Relaxed structures: Fm-3m Ag(110) on Pnma PrScO3(100)

4 cells of Ag(110) on 1 of PrScO3(100), with [1-10] along [001]; the film is strained by −1.6% and −2.9% in the plane and +2.4% along its normal. The learned potential PET-MAD placed the film on the substrate, for up to three pairs of terminations. DFT then relaxed up to 6 Å on each side of the interface, with the rest of the substrate held and the rest of the film rigid, and the same atoms of each slab alone.

The interface (Ag32O42Pr14Sc14), relaxed in r2SCAN+rVV10:
102
Lattice="5.6084 0 0 0 8.0379 0 0 0 44.8" pbc="T T F"
O 3.661 0.114 6.668
O 3.662 3.905 6.664
O 0.492 2.012 7.281
Pr 2.896 6.031 7.361
Sc 5.443 0.099 7.611
Sc 5.44 3.925 7.61
Pr 2.772 2.014 7.721
O 5.229 6.031 7.652
O 1.619 4.414 8.723
O 1.619 7.642 8.724
O 4.505 0.393 9.336
O 4.503 3.623 9.335
Pr 0.098 6.029 10.137
O 2.242 2.011 10.232
Sc 2.77 0.016 10.439
Sc 2.769 4.005 10.44
O 3.337 6.03 10.572
Pr 5.54 2.01 10.772
O 1.121 4.461 11.633
O 1.121 7.596 11.633
O 3.925 0.442 12.202
O 3.925 3.577 12.202
Pr 2.726 6.028 13.056
O 0.584 2.01 13.156
Sc 0 0 13.369
Sc 0 4.019 13.369
O 5.025 6.028 13.582
Pr 2.883 2.01 13.681
O 1.683 4.461 14.535
O 1.683 7.596 14.535
O 4.488 0.442 15.104
O 4.488 3.577 15.104
Pr 0.079 6.028 15.958
O 2.221 2.01 16.058
Sc 2.804 0 16.271
Sc 2.804 4.019 16.271
O 3.388 6.028 16.484
Pr 5.53 2.01 16.583
O 1.121 4.461 17.437
O 1.121 7.596 17.437
O 3.925 0.442 18.007
O 3.925 3.577 18.007
Pr 2.726 6.028 18.861
O 0.584 2.01 18.96
Sc 0 0 19.173
Sc 0 4.019 19.173
O 5.025 6.028 19.386
Pr 2.883 2.01 19.486
O 1.683 4.461 20.34
O 1.683 7.596 20.34
O 4.477 0.435 20.899
O 4.477 3.584 20.898
Pr 0.073 6.029 21.737
O 2.236 2.01 21.887
Sc 2.818 0.008 22.082
Sc 2.818 4.012 22.082
O 3.37 6.029 22.289
Pr 5.511 2.01 22.406
O 1.091 4.423 23.182
O 1.09 7.635 23.182
O 3.954 0.445 23.831
O 3.954 3.575 23.831
Pr 2.818 6.03 24.678
O 0.476 2.01 24.796
Sc 0.106 4.096 24.908
Sc 0.106 7.962 24.909
O 5.085 6.029 25.117
Pr 2.756 2.01 25.304
O 1.909 4.213 25.843
O 1.908 7.846 25.843
Ag 4.06 0.014 27.916
Ag 4.06 4.042 27.915
Ag 1.237 4.082 27.962
Ag 1.237 8.012 27.961
Ag 2.653 2.028 29.28
Ag 5.449 2.028 29.263
Ag 2.661 6.047 29.398
Ag 5.434 6.047 29.368
Ag 1.238 0.041 30.818
Ag 4.048 0.039 30.838
Ag 1.238 4.017 30.818
Ag 4.048 4.017 30.837
Ag 2.646 2.029 32.297
Ag 5.448 2.029 32.288
Ag 2.644 6.048 32.307
Ag 5.448 6.048 32.309
Ag 1.242 0.019 33.784
Ag 4.046 0.019 33.784
Ag 1.242 4.038 33.784
Ag 4.046 4.038 33.784
Ag 2.648 2.029 35.248
Ag 5.452 2.029 35.248
Ag 2.648 6.047 35.248
Ag 5.452 6.047 35.248
Ag 1.242 0.02 36.764
Ag 4.046 0.02 36.764
Ag 1.242 4.039 36.764
Ag 4.046 4.039 36.764
Ag 2.642 2.029 38.146
Ag 5.447 2.029 38.146
Ag 2.642 6.048 38.146
Ag 5.447 6.048 38.146

The strained slab of Fm-3m Ag(110) alone (Ag32), relaxed in r2SCAN+rVV10:
32
Lattice="5.6084 0 0 0 8.0379 0 0 0 24" pbc="T T F"
Ag 1.25 0.022 6.897
Ag 4.054 0.022 6.897
Ag 1.25 4.042 6.897
Ag 4.054 4.042 6.897
Ag 2.654 2.031 8.28
Ag 5.458 2.031 8.28
Ag 2.654 6.05 8.28
Ag 5.458 6.05 8.28
Ag 1.252 0.021 9.795
Ag 4.056 0.021 9.795
Ag 1.252 4.04 9.795
Ag 4.056 4.04 9.795
Ag 2.652 2.03 11.259
Ag 5.457 2.03 11.259
Ag 2.652 6.049 11.259
Ag 5.457 6.049 11.259
Ag 1.249 0.019 12.74
Ag 4.053 0.019 12.74
Ag 1.249 4.038 12.74
Ag 4.053 4.038 12.74
Ag 2.655 2.028 14.204
Ag 5.459 2.028 14.204
Ag 2.655 6.047 14.204
Ag 5.459 6.047 14.204
Ag 1.249 0.02 15.721
Ag 4.053 0.02 15.721
Ag 1.249 4.038 15.721
Ag 4.053 4.038 15.721
Ag 2.649 2.029 17.103
Ag 5.454 2.029 17.103
Ag 2.649 6.048 17.103
Ag 5.454 6.048 17.103
